Relaxed structures from a DFT study of Re on W's site in free-standing monolayer 2H-WSe2

They can include metastable forms and reference structures, such as a clean host or a free molecule. Learned potentials proposed many of the starting structures, and made any amorphous part.

A slab (ReSe72W35, charge +1), relaxed in rev-vdW-DF2:
108
Lattice="19.8263 0 0 -9.9132 17.1701 0 0 0 19" pbc="T T F"
Se 0 1.893 7.832
Se 3.305 1.907 7.816
Se 6.609 1.909 7.816
Se 9.913 1.909 7.817
Se 13.217 1.909 7.819
Se 16.521 1.908 7.819
Se -1.652 4.768 7.817
Se 1.65 4.769 7.817
Se 4.957 4.769 7.816
Se 8.261 4.77 7.816
Se 11.564 4.769 7.817
Se 14.867 4.769 7.818
Se -3.306 7.629 7.818
Se 0 7.631 7.818
Se 3.305 7.629 7.818
Se 6.61 7.631 7.816
Se 9.913 7.63 7.816
Se 13.216 7.63 7.816
Se -4.959 10.493 7.817
Se -1.652 10.492 7.818
Se 1.654 10.493 7.819
Se 4.959 10.494 7.819
Se 8.261 10.492 7.817
Se 11.564 10.492 7.817
Se -6.608 13.355 7.816
Se -3.303 13.354 7.817
Se 0.002 13.355 7.818
Se 3.306 13.356 7.82
Se 6.609 13.357 7.819
Se 9.913 13.354 7.817
Se -8.273 16.223 7.832
Se -4.956 16.214 7.815
Se -1.652 16.218 7.818
Se 1.654 16.218 7.82
Se 4.959 16.216 7.819
Se 8.273 16.225 7.834
Re 0.001 0.001 9.501
W 3.304 -0.001 9.499
W 6.606 0.002 9.498
W 9.913 0.003 9.5
W 13.222 0.003 9.502
W 16.525 0.001 9.503
W -1.65 2.858 9.501
W 1.651 2.86 9.499
W 4.957 2.862 9.498
W 8.261 2.862 9.499
W 11.565 2.862 9.5
W 14.869 2.862 9.501
W -0.001 5.721 9.5
W 3.304 5.718 9.499
W 6.608 5.723 9.498
W 9.912 5.724 9.499
W 13.216 5.723 9.5
W 16.52 5.718 9.5
W -1.653 8.583 9.499
W 1.652 8.583 9.5
W 4.959 8.584 9.499
W 8.262 8.585 9.499
W 11.564 8.584 9.499
W 14.867 8.584 9.499
W -3.306 11.446 9.499
W 0.001 11.447 9.5
W 3.307 11.447 9.501
W 6.613 11.449 9.501
W 9.912 11.447 9.5
W 13.213 11.448 9.499
W -8.261 14.31 9.499
W -4.957 14.309 9.499
W -1.652 14.31 9.499
W 1.654 14.31 9.501
W 4.96 14.311 9.502
W 8.264 14.311 9.502
Se 0.001 1.894 11.168
Se 3.306 1.908 11.181
Se 6.609 1.909 11.181
Se 9.912 1.909 11.182
Se 13.216 1.91 11.184
Se 16.521 1.909 11.185
Se -1.652 4.769 11.183
Se 1.651 4.769 11.182
Se 4.958 4.769 11.181
Se 8.261 4.77 11.181
Se 11.564 4.77 11.182
Se 14.867 4.77 11.183
Se -3.306 7.63 11.18
Se 0 7.631 11.181
Se 3.305 7.629 11.18
Se 6.61 7.63 11.182
Se 9.913 7.63 11.182
Se 13.216 7.631 11.182
Se -4.959 10.493 11.18
Se -1.653 10.492 11.18
Se 1.653 10.492 11.181
Se 4.959 10.492 11.182
Se 8.262 10.491 11.183
Se 11.564 10.491 11.182
Se -6.607 13.355 11.181
Se -3.303 13.354 11.181
Se 0.001 13.355 11.181
Se 3.305 13.355 11.183
Se 6.61 13.356 11.184
Se 9.914 13.354 11.184
Se -8.271 16.223 11.167
Se -4.956 16.214 11.183
Se -1.653 16.218 11.18
Se 1.653 16.218 11.182
Se 4.958 16.217 11.185
Se 8.276 16.224 11.17

A slab (ReSe162W80, charge +1), relaxed in r2SCAN+rVV10:
243
Lattice="29.6926 0 0 -14.8463 25.7145 0 0 0 19" pbc="T T F"
Se 0 1.89 7.849
Se 3.299 1.904 7.833
Se 6.599 1.906 7.833
Se 9.898 1.906 7.834
Se 13.197 1.906 7.834
Se 16.496 1.906 7.834
Se 19.795 1.906 7.834
Se 23.094 1.906 7.836
Se 26.393 1.904 7.836
Se -1.649 4.76 7.834
Se 1.647 4.761 7.833
Se 4.949 4.762 7.833
Se 8.249 4.763 7.834
Se 11.548 4.763 7.834
Se 14.846 4.763 7.834
Se 18.145 4.763 7.834
Se 21.443 4.763 7.834
Se 24.742 4.761 7.835
Se -3.3 7.616 7.835
Se 0 7.618 7.834
Se 3.3 7.617 7.835
Se 6.6 7.619 7.834
Se 9.899 7.619 7.834
Se 13.197 7.619 7.834
Se 16.495 7.619 7.834
Se 19.794 7.619 7.834
Se 23.093 7.619 7.834
Se -4.95 10.475 7.835
Se -1.65 10.475 7.835
Se 1.651 10.475 7.835
Se 4.95 10.475 7.835
Se 8.249 10.476 7.834
Se 11.548 10.476 7.834
Se 14.846 10.476 7.834
Se 18.145 10.476 7.834
Se 21.443 10.476 7.834
Se -6.6 13.333 7.835
Se -3.3 13.333 7.835
Se 0 13.333 7.835
Se 3.3 13.333 7.835
Se 6.6 13.333 7.835
Se 9.898 13.333 7.834
Se 13.197 13.332 7.834
Se 16.496 13.332 7.834
Se 19.794 13.333 7.834
Se -8.249 16.19 7.835
Se -4.95 16.19 7.835
Se -1.65 16.19 7.835
Se 1.65 16.19 7.835
Se 4.95 16.19 7.835
Se 8.249 16.19 7.835
Se 11.548 16.19 7.834
Se 14.846 16.189 7.834
Se 18.144 16.189 7.834
Se -9.9 19.048 7.834
Se -6.6 19.048 7.834
Se -3.3 19.048 7.835
Se 0 19.048 7.835
Se 3.3 19.048 7.835
Se 6.6 19.048 7.835
Se 9.9 19.049 7.836
Se 13.197 19.047 7.834
Se 16.494 19.047 7.834
Se -11.546 21.906 7.833
Se -8.247 21.905 7.834
Se -4.949 21.906 7.835
Se -1.65 21.906 7.835
Se 1.65 21.906 7.835
Se 4.95 21.906 7.835
Se 8.25 21.906 7.836
Se 11.548 21.908 7.835
Se 14.846 21.906 7.834
Se -13.209 24.769 7.849
Se -9.897 24.76 7.831
Se -6.599 24.764 7.835
Se -3.3 24.763 7.835
Se 0 24.763 7.835
Se 3.3 24.763 7.835
Se 6.601 24.764 7.836
Se 9.9 24.762 7.836
Se 13.209 24.771 7.851
Re 0.001 0.001 9.501
W 3.3 -0.002 9.499
W 6.595 0.002 9.498
W 9.896 0.003 9.5
W 13.196 0.002 9.5
W 16.496 0.002 9.5
W 19.796 0.001 9.5
W 23.099 0.003 9.502
W 26.396 0 9.503
W -1.647 2.854 9.501
W 1.648 2.856 9.499
W 4.948 2.857 9.498
W 8.247 2.858 9.499
W 11.547 2.858 9.5
W 14.846 2.858 9.5
W 18.146 2.858 9.5
W 21.445 2.858 9.5
W 24.744 2.857 9.501
W -0.001 5.712 9.5
W 3.299 5.709 9.499
W 6.598 5.714 9.499
W 9.898 5.715 9.499
W 13.197 5.715 9.5
W 16.496 5.715 9.5
W 19.794 5.715 9.5
W 23.093 5.714 9.5
W 26.392 5.709 9.5
W -4.949 8.57 9.5
W -1.65 8.568 9.499
W 1.65 8.568 9.5
W 4.95 8.569 9.499
W 8.249 8.571 9.5
W 11.548 8.571 9.5
W 14.846 8.572 9.5
W 18.145 8.571 9.5
W 21.444 8.571 9.5
W -6.599 11.428 9.5
W -3.3 11.427 9.5
W 0 11.427 9.5
W 3.3 11.427 9.5
W 6.599 11.428 9.5
W 9.899 11.428 9.5
W 13.197 11.428 9.5
W 16.495 11.428 9.5
W 19.794 11.428 9.5
W -8.249 14.286 9.5
W -4.95 14.285 9.5
W -1.65 14.285 9.5
W 1.65 14.285 9.5
W 4.95 14.285 9.5
W 8.249 14.286 9.5
W 11.548 14.285 9.5
W 14.846 14.285 9.5
W 18.144 14.285 9.5
W -6.6 17.143 9.5
W -3.3 17.143 9.5
W 0 17.143 9.5
W 3.3 17.143 9.5
W 6.6 17.143 9.5
W 9.899 17.143 9.5
W 13.197 17.143 9.499
W 16.494 17.143 9.499
W 19.792 17.143 9.499
W -8.251 20.001 9.499
W -4.95 20.001 9.5
W -1.65 20.001 9.5
W 1.65 20.001 9.5
W 4.951 20.001 9.5
W 8.251 20.002 9.5
W 11.552 20.003 9.501
W 14.846 20.002 9.5
W 18.141 20.002 9.499
W -13.196 22.859 9.499
W -9.899 22.858 9.499
W -6.6 22.859 9.499
W -3.3 22.859 9.5
W 0 22.859 9.5
W 3.3 22.859 9.5
W 6.601 22.859 9.5
W 9.901 22.86 9.502
W 13.198 22.86 9.502
Se -13.207 24.769 11.15
Se 0.001 1.891 11.151
Se 3.3 1.904 11.164
Se 6.598 1.906 11.164
Se 9.898 1.906 11.165
Se 13.197 1.906 11.165
Se 16.496 1.906 11.165
Se 19.795 1.906 11.165
Se 23.093 1.907 11.167
Se 26.394 1.905 11.168
Se -1.649 4.761 11.166
Se 1.648 4.761 11.165
Se 4.95 4.761 11.164
Se 8.249 4.763 11.164
Se 11.548 4.763 11.165
Se 14.846 4.763 11.165
Se 18.145 4.763 11.165
Se 21.443 4.763 11.165
Se 24.741 4.762 11.166
Se -3.3 7.617 11.164
Se 0 7.618 11.165
Se 3.3 7.616 11.164
Se 6.6 7.619 11.165
Se 9.899 7.619 11.165
Se 13.197 7.619 11.165
Se 16.495 7.619 11.165
Se 19.794 7.619 11.165
Se 23.093 7.619 11.165
Se -4.95 10.475 11.165
Se -1.65 10.475 11.164
Se 1.65 10.475 11.165
Se 4.95 10.475 11.165
Se 8.249 10.476 11.165
Se 11.548 10.476 11.165
Se 14.846 10.476 11.165
Se 18.145 10.476 11.165
Se 21.443 10.476 11.165
Se -6.6 13.333 11.165
Se -3.3 13.333 11.164
Se 0 13.333 11.164
Se 3.3 13.333 11.164
Se 6.6 13.333 11.165
Se 9.898 13.333 11.165
Se 13.197 13.332 11.165
Se 16.496 13.332 11.165
Se 19.794 13.333 11.165
Se -8.249 16.19 11.165
Se -4.95 16.19 11.164
Se -1.65 16.19 11.164
Se 1.65 16.19 11.164
Se 4.95 16.19 11.164
Se 8.249 16.19 11.165
Se 11.548 16.19 11.165
Se 14.846 16.189 11.165
Se 18.144 16.19 11.165
Se -9.9 19.048 11.163
Se -6.6 19.048 11.164
Se -3.3 19.048 11.164
Se 0 19.048 11.164
Se 3.3 19.048 11.164
Se 6.6 19.048 11.164
Se 9.9 19.048 11.165
Se 13.198 19.046 11.166
Se 16.495 19.046 11.164
Se -11.546 21.906 11.165
Se -8.247 21.905 11.164
Se -4.95 21.906 11.165
Se -1.65 21.906 11.164
Se 1.65 21.906 11.164
Se 4.95 21.906 11.164
Se 8.249 21.906 11.166
Se 11.548 21.907 11.168
Se 14.848 21.905 11.167
Se -9.897 24.76 11.166
Se -6.6 24.764 11.164
Se -3.3 24.763 11.165
Se 0 24.763 11.165
Se 3.3 24.763 11.165
Se 6.6 24.764 11.165
Se 9.9 24.762 11.169
Se 13.212 24.77 11.152

A slab (ReSe72W35, net moment 1 μB), relaxed in rev-vdW-DF2:
108
Lattice="19.8263 0 0 -9.9132 17.1701 0 0 0 19" pbc="T T F"
Se 3.293 1.908 7.82
Se 6.601 1.908 7.823
Se 9.913 1.907 7.819
Se 13.225 1.908 7.822
Se 16.534 1.909 7.82
Se 0 1.958 7.778
Se -1.652 4.783 7.822
Se 1.653 4.782 7.822
Se 4.953 4.77 7.818
Se 8.26 4.766 7.82
Se 11.567 4.766 7.82
Se 14.873 4.77 7.818
Se -3.304 7.638 7.818
Se 0 7.641 7.817
Se 3.304 7.637 7.818
Se 6.606 7.627 7.82
Se 9.913 7.626 7.819
Se 13.22 7.627 7.819
Se -4.96 10.494 7.821
Se -1.653 10.499 7.82
Se 1.653 10.498 7.82
Se 4.959 10.494 7.82
Se 8.258 10.481 7.819
Se 11.568 10.481 7.819
Se 9.912 13.323 7.809
Se -6.602 13.351 7.802
Se -3.308 13.358 7.822
Se 0 13.36 7.818
Se 3.308 13.358 7.822
Se 6.602 13.351 7.802
Se -4.974 16.217 7.819
Se -1.658 16.219 7.821
Se 1.657 16.219 7.821
Se 4.974 16.217 7.818
Se -8.312 16.214 7.865
Se 8.312 16.214 7.865
W 3.293 0.003 9.501
W 6.596 -0.001 9.501
W 9.913 0.003 9.501
W 13.23 -0.001 9.5
W 16.532 0.003 9.5
Re 0.001 0.156 9.5
W -1.629 2.869 9.5
W 1.629 2.868 9.501
W 4.945 2.864 9.501
W 8.26 2.859 9.501
W 11.567 2.859 9.501
W 14.881 2.865 9.5
W -3.307 5.731 9.501
W 0 5.738 9.501
W 3.307 5.731 9.501
W 6.606 5.719 9.501
W 9.913 5.72 9.501
W 13.221 5.72 9.501
W -4.956 8.585 9.501
W -1.652 8.59 9.501
W 1.652 8.59 9.501
W 4.956 8.584 9.501
W 8.26 8.575 9.5
W 11.567 8.576 9.501
W -3.306 11.449 9.5
W 3.307 11.448 9.5
W 9.913 11.43 9.5
W -6.61 11.456 9.5
W 0 11.454 9.501
W 6.609 11.455 9.5
W 8.263 14.239 9.5
W 11.564 14.239 9.5
W -4.968 14.309 9.501
W -1.652 14.311 9.501
W 1.652 14.311 9.5
W 4.968 14.309 9.5
Se -8.313 16.214 11.135
Se 8.313 16.214 11.135
Se 3.293 1.908 11.182
Se 6.601 1.908 11.179
Se 9.913 1.907 11.183
Se 13.225 1.907 11.179
Se 16.534 1.908 11.181
Se 0 1.957 11.222
Se -1.652 4.782 11.179
Se 1.653 4.782 11.179
Se 4.953 4.77 11.184
Se 8.26 4.766 11.181
Se 11.567 4.766 11.181
Se 14.873 4.77 11.183
Se -3.304 7.638 11.183
Se 0 7.641 11.184
Se 3.304 7.637 11.183
Se 6.607 7.627 11.182
Se 9.913 7.626 11.183
Se 13.22 7.627 11.182
Se -4.96 10.494 11.18
Se -1.653 10.499 11.181
Se 1.653 10.499 11.181
Se 4.96 10.494 11.18
Se 8.258 10.481 11.181
Se 11.568 10.482 11.181
Se 9.912 13.323 11.191
Se -6.603 13.351 11.199
Se -3.308 13.358 11.179
Se 0 13.36 11.183
Se 3.308 13.358 11.179
Se 6.603 13.351 11.198
Se -4.974 16.217 11.183
Se -1.657 16.219 11.18
Se 1.658 16.219 11.18
Se 4.974 16.217 11.183

A slab (ReSe162W80, net moment 1 μB), relaxed in r2SCAN+rVV10:
243
Lattice="29.6926 0 0 -14.8463 25.7145 0 0 0 19" pbc="T T F"
Se 3.284 1.906 7.838
Se 6.586 1.905 7.839
Se 9.891 1.904 7.836
Se 13.194 1.904 7.836
Se 16.498 1.904 7.836
Se 19.802 1.905 7.836
Se 23.106 1.904 7.838
Se 26.409 1.907 7.838
Se 0 1.969 7.795
Se -1.651 4.785 7.837
Se 1.651 4.784 7.838
Se 4.945 4.765 7.834
Se 8.244 4.761 7.836
Se 11.544 4.76 7.836
Se 14.846 4.759 7.836
Se 18.148 4.76 7.836
Se 21.449 4.761 7.836
Se 24.748 4.765 7.834
Se -3.3 7.631 7.835
Se 0 7.636 7.834
Se 3.3 7.63 7.835
Se 6.597 7.62 7.836
Se 9.896 7.617 7.836
Se 13.196 7.615 7.836
Se 16.497 7.615 7.836
Se 19.797 7.617 7.836
Se 23.096 7.62 7.836
Se -4.949 10.481 7.835
Se -1.65 10.486 7.835
Se 1.65 10.486 7.835
Se 4.949 10.481 7.835
Se 8.247 10.475 7.836
Se 11.546 10.472 7.836
Se 14.846 10.471 7.836
Se 18.146 10.472 7.836
Se 21.446 10.475 7.836
Se -6.598 13.335 7.835
Se -3.299 13.339 7.835
Se 0 13.341 7.835
Se 3.299 13.339 7.835
Se 6.598 13.335 7.835
Se 9.896 13.329 7.835
Se 13.196 13.326 7.836
Se 16.497 13.326 7.836
Se 19.797 13.329 7.835
Se -8.247 16.188 7.835
Se -4.949 16.193 7.835
Se -1.65 16.196 7.836
Se 1.65 16.196 7.836
Se 4.949 16.193 7.835
Se 8.247 16.188 7.835
Se 11.544 16.182 7.835
Se 14.846 16.18 7.835
Se 18.148 16.182 7.835
Se -9.899 19.043 7.837
Se -6.601 19.048 7.835
Se 6.601 19.048 7.835
Se 9.899 19.042 7.836
Se 13.192 19.03 7.836
Se 16.5 19.031 7.836
Se -3.301 19.051 7.836
Se 0 19.052 7.836
Se 3.301 19.051 7.836
Se -11.542 21.895 7.818
Se -8.255 21.906 7.839
Se -4.953 21.908 7.835
Se -1.651 21.908 7.836
Se 1.651 21.908 7.836
Se 4.953 21.906 7.836
Se 8.255 21.905 7.839
Se 11.542 21.895 7.819
Se 14.845 21.866 7.826
Se -9.921 24.762 7.835
Se -6.611 24.764 7.837
Se -3.305 24.764 7.837
Se 0 24.764 7.836
Se 3.305 24.764 7.837
Se 6.611 24.764 7.837
Se 9.921 24.761 7.834
Se -13.256 24.759 7.885
Se 13.256 24.759 7.885
W 3.283 0.001 9.501
W 6.58 -0.002 9.501
W 9.888 0.001 9.501
W 13.194 0 9.501
W 16.499 0 9.501
W 19.804 0 9.501
W 26.409 0.001 9.5
Re 0.001 0.172 9.5
W -1.627 2.876 9.5
W 1.627 2.875 9.501
W 4.935 2.862 9.501
W 8.241 2.856 9.501
W 11.543 2.855 9.501
W 14.846 2.855 9.501
W 18.15 2.855 9.501
W 21.452 2.856 9.501
W 24.757 2.863 9.5
W -3.303 5.727 9.501
W 0 5.736 9.501
W 3.303 5.727 9.501
W 6.594 5.714 9.501
W 9.894 5.712 9.501
W 13.196 5.711 9.501
W 16.497 5.711 9.501
W 19.798 5.713 9.501
W 23.098 5.715 9.501
W -4.949 8.578 9.501
W -1.65 8.583 9.501
W 1.65 8.582 9.501
W 4.949 8.578 9.501
W 8.247 8.57 9.501
W 11.546 8.567 9.501
W 14.846 8.567 9.501
W 18.147 8.567 9.501
W 21.445 8.57 9.501
W -6.598 11.43 9.501
W -3.3 11.435 9.501
W 0 11.437 9.501
W 3.3 11.435 9.501
W 6.598 11.43 9.501
W 9.897 11.425 9.501
W 13.196 11.422 9.501
W 16.496 11.422 9.501
W 19.796 11.425 9.501
W -8.247 14.284 9.501
W -4.949 14.289 9.501
W -1.65 14.291 9.501
W 1.65 14.291 9.501
W 4.949 14.289 9.501
W 8.247 14.284 9.501
W 11.546 14.278 9.501
W 14.846 14.277 9.501
W 18.147 14.278 9.501
W -9.897 17.137 9.501
W -6.599 17.144 9.501
W -3.3 17.146 9.501
W 0 17.148 9.501
W 3.3 17.146 9.501
W 6.599 17.144 9.501
W 9.897 17.137 9.501
W 13.194 17.128 9.501
W 16.498 17.129 9.501
W -11.546 20.001 9.5
W -8.251 19.997 9.5
W -4.952 20.002 9.501
W -1.651 20.004 9.501
W 1.651 20.004 9.501
W 4.952 20.002 9.501
W 8.251 19.997 9.5
W 11.545 20 9.5
W 14.846 19.976 9.5
W 13.2 22.779 9.5
W 16.492 22.779 9.5
W -9.913 22.856 9.501
W -6.603 22.859 9.501
W -3.303 22.859 9.501
W 0 22.859 9.501
W 3.303 22.859 9.501
W 6.604 22.859 9.5
W 9.913 22.856 9.5
W 8.267 25.712 9.5
Se -13.256 24.759 11.115
Se 13.256 24.759 11.115
Se 3.284 1.906 11.163
Se 6.586 1.905 11.163
Se 9.891 1.904 11.165
Se 13.194 1.904 11.165
Se 16.498 1.904 11.165
Se 19.802 1.905 11.165
Se 23.107 1.904 11.162
Se 26.409 1.907 11.163
Se 0 1.968 11.205
Se -1.651 4.784 11.164
Se 1.651 4.784 11.164
Se 4.945 4.765 11.167
Se 8.244 4.761 11.165
Se 11.544 4.76 11.165
Se 14.846 4.759 11.165
Se 18.148 4.76 11.165
Se 21.449 4.761 11.165
Se 24.748 4.765 11.167
Se -3.3 7.631 11.166
Se 0 7.636 11.168
Se 3.3 7.631 11.166
Se 6.597 7.62 11.165
Se 9.896 7.617 11.165
Se 13.196 7.615 11.165
Se 16.497 7.615 11.165
Se 19.797 7.617 11.165
Se 23.096 7.62 11.165
Se -4.949 10.481 11.166
Se -1.65 10.486 11.166
Se 1.65 10.486 11.166
Se 4.949 10.481 11.166
Se 8.247 10.475 11.165
Se 11.546 10.472 11.165
Se 14.846 10.471 11.165
Se 18.146 10.472 11.165
Se 21.446 10.475 11.165
Se -6.598 13.335 11.166
Se -3.299 13.339 11.166
Se 0 13.341 11.166
Se 3.299 13.339 11.166
Se 6.598 13.335 11.166
Se 9.896 13.329 11.166
Se 13.196 13.326 11.165
Se 16.497 13.326 11.165
Se 19.797 13.329 11.166
Se -8.247 16.188 11.166
Se -4.949 16.193 11.166
Se -1.65 16.196 11.165
Se 1.65 16.196 11.165
Se 4.949 16.193 11.166
Se 8.247 16.188 11.166
Se 11.544 16.182 11.166
Se 14.846 16.18 11.166
Se 18.148 16.182 11.166
Se -9.899 19.043 11.164
Se -6.601 19.048 11.166
Se 6.601 19.048 11.166
Se 9.899 19.042 11.165
Se 13.192 19.031 11.165
Se 16.5 19.031 11.165
Se -3.301 19.051 11.165
Se 0 19.052 11.165
Se 3.301 19.051 11.165
Se -11.543 21.895 11.182
Se -8.255 21.906 11.162
Se -4.953 21.908 11.165
Se -1.651 21.908 11.165
Se 1.651 21.908 11.165
Se 4.953 21.906 11.165
Se 8.255 21.905 11.162
Se 11.543 21.895 11.181
Se 14.845 21.866 11.174
Se -9.921 24.761 11.167
Se -6.611 24.764 11.164
Se -3.305 24.764 11.164
Se 0 24.764 11.165
Se 3.305 24.764 11.164
Se 6.611 24.764 11.164
Se 9.921 24.761 11.166

A slab (ReSe72W35, charge -1), relaxed in rev-vdW-DF2:
108
Lattice="19.8263 0 0 -9.9132 17.1701 0 0 0 19" pbc="T T F"
Se -8.176 16.167 7.696
Se 3.288 1.882 7.821
Se 6.603 1.9 7.815
Se 9.902 1.907 7.82
Se 13.194 1.914 7.819
Se 16.466 1.94 7.804
Se 1.636 4.735 7.818
Se -1.655 4.777 7.787
Se 4.944 4.753 7.826
Se 8.251 4.77 7.821
Se 11.555 4.776 7.818
Se 14.853 4.788 7.819
Se -3.304 7.626 7.822
Se 0.003 7.618 7.826
Se 3.303 7.62 7.822
Se 6.605 7.633 7.819
Se 9.908 7.64 7.821
Se 13.213 7.642 7.82
Se -4.945 10.489 7.816
Se -1.642 10.486 7.82
Se 1.661 10.488 7.818
Se 4.966 10.5 7.821
Se 8.269 10.513 7.826
Se 11.57 10.502 7.815
Se -6.593 13.347 7.828
Se -3.288 13.345 7.813
Se 0.011 13.35 7.819
Se 3.317 13.359 7.825
Se 6.631 13.386 7.818
Se 9.928 13.382 7.82
Se -4.942 16.207 7.828
Se -1.643 16.208 7.816
Se 1.657 16.219 7.821
Se 4.948 16.215 7.787
Se -0.057 1.825 7.899
Se 8.305 16.308 7.899
W 16.417 0.068 9.5
W 1.638 2.836 9.5
W 4.95 2.834 9.5
W 8.249 2.859 9.5
W 11.546 2.869 9.5
W 14.839 2.88 9.5
W 18.063 2.919 9.5
W -3.291 5.717 9.5
W -0.011 5.7 9.5
W 3.287 5.706 9.5
W 6.599 5.724 9.5
W 9.906 5.728 9.5
W 13.202 5.737 9.5
W -4.954 8.589 9.499
W -1.651 8.58 9.5
W 1.656 8.581 9.5
W 4.958 8.585 9.5
W 8.256 8.594 9.5
W 11.562 8.597 9.499
W -6.597 11.434 9.499
W -3.294 11.443 9.499
W 0.012 11.44 9.499
W 3.31 11.446 9.5
W 6.616 11.471 9.5
W 9.934 11.467 9.5
W -4.93 14.294 9.499
W -1.644 14.302 9.499
W 1.657 14.31 9.499
W 4.972 14.33 9.5
W 8.276 14.334 9.5
W -8.227 14.371 9.5
Re -9.645 17.016 9.5
W -6.645 17.11 9.5
W -3.287 17.167 9.5
W -0.002 17.167 9.499
W 3.317 17.163 9.5
Se -0.057 1.825 11.102
Se 8.305 16.308 11.101
Se 3.288 1.881 11.18
Se 6.603 1.899 11.184
Se 9.902 1.907 11.179
Se 13.194 1.914 11.18
Se 16.466 1.94 11.196
Se 1.636 4.735 11.182
Se -1.655 4.778 11.213
Se 4.944 4.753 11.174
Se 8.252 4.77 11.178
Se 11.555 4.776 11.181
Se 14.853 4.788 11.18
Se -3.304 7.626 11.178
Se 0.002 7.619 11.174
Se 3.303 7.62 11.178
Se 6.606 7.634 11.18
Se 9.908 7.64 11.178
Se 13.213 7.642 11.179
Se -4.945 10.49 11.183
Se -1.642 10.486 11.179
Se 1.661 10.488 11.182
Se 4.966 10.5 11.178
Se 8.27 10.513 11.173
Se 11.57 10.502 11.184
Se -6.592 13.347 11.171
Se -3.288 13.345 11.185
Se 0.011 13.35 11.179
Se 3.317 13.359 11.174
Se 6.63 13.386 11.182
Se 9.928 13.382 11.179
Se -4.942 16.206 11.171
Se -1.643 16.208 11.183
Se 1.657 16.219 11.178
Se 4.948 16.215 11.213
Se -8.175 16.167 11.304
